Relaxed surfaces of RuTi (Pm-3m)

Miller indices refer to the conventional cell with roughly a = 3.1 Å. A slab's termination, or an adsorbate's site, needn't be the most stable one. Unless it was free, the lattice is the bulk crystal's, which may come from another functional.

A (100) slab (10 Ru and 10 Ti atoms), relaxed in r2SCAN:
20
Lattice="4.3364 0 0 0 4.3364 0 0 0 30.0315" pbc="T T F"
Ru 0 0 7.622
Ti 2.168 0 8.856
Ti 0 2.168 8.856
Ru 2.168 2.168 10.383
Ru 0 0 10.452
Ti 2.168 0 11.948
Ti 0 2.168 11.948
Ru 0 0 13.488
Ru 2.168 2.168 13.475
Ti 2.168 0 15.016
Ti 0 2.168 15.016
Ru 2.168 2.168 16.543
Ru 0 0 16.556
Ti 2.168 0 18.084
Ti 0 2.168 18.084
Ru 0 0 19.648
Ru 2.168 2.168 19.579
Ti 2.168 0 21.175
Ti 0 2.168 21.175
Ru 2.168 2.168 22.41

A (111) slab (18 Ru and 18 Ti atoms), relaxed in r2SCAN:
36
Lattice="4.3364 0 0 0 7.5109 0 0 0 30.6329" pbc="T T F"
Ru 0 7.451 7.693
Ti 0 2.56 8.319
Ti 2.168 6.224 8.296
Ru 2.168 1.308 9.154
Ru 0 4.941 9.195
Ti 2.168 3.75 9.903
Ti 0 7.5 9.993
Ru 0 2.496 10.892
Ru 2.168 6.263 10.897
Ti 2.168 1.256 11.757
Ti 0 4.999 11.765
Ru 0 0.001 12.688
Ru 2.168 3.753 12.657
Ti 2.168 6.259 13.548
Ti 0 2.5 13.551
Ru 2.168 1.254 14.439
Ru 0 5.001 14.434
Ti 0 0 15.316
Ti 2.168 3.755 15.316
Ru 0 2.51 16.198
Ru 2.168 6.256 16.194
Ti 2.168 1.252 17.085
Ti 0 5.011 17.082
Ru 0 -0.001 17.945
Ru 2.168 3.758 17.976
Ti 0 2.512 18.868
Ti 2.168 6.255 18.876
Ru 2.168 1.248 19.736
Ru 0 5.015 19.741
Ti 0 0.011 20.64
Ti 2.168 3.761 20.73
Ru 0 2.57 21.438
Ru 2.168 6.203 21.479
Ti 2.168 1.286 22.337
Ti 0 4.95 22.314
Ru 0 0.059 22.94

A (221) slab (15 Ru and 15 Ti atoms), relaxed in r2SCAN with the first 12 atoms held:
30
Lattice="4.3364 0 0 2.1682 6.5046 0 0 0 29.5204" pbc="T T F"
Ru 2.168 0.723 11.949
Ti 4.336 2.168 12.46
Ru 2.168 3.614 12.972
Ti 4.336 5.059 13.483
Ru 0 0 13.994
Ti 2.168 1.445 14.505
Ru 4.336 2.891 15.016
Ti 2.168 4.336 15.527
Ru 4.336 5.782 16.038
Ti 4.336 0.723 16.549
Ru 2.168 2.168 17.06
Ti 4.336 3.614 17.571
Ti 4.336 0.763 7.513
Ru 2.168 2.147 8.032
Ti 4.336 3.687 8.331
Ru 2.168 5.123 8.938
Ti 4.336 6.499 9.342
Ru 4.336 1.456 9.911
Ti 2.168 2.89 10.385
Ru 4.336 4.313 10.916
Ti 2.168 5.772 11.427
Ru 2.168 5.069 18.083
Ti 2.168 0.003 18.628
Ru 4.336 1.449 19.095
Ti 2.168 2.894 19.638
Ru 4.336 4.341 20.107
Ti 2.168 5.741 20.666
Ru 2.168 0.705 21.001
Ti 4.336 2.168 21.556
Ru 2.168 3.527 21.945
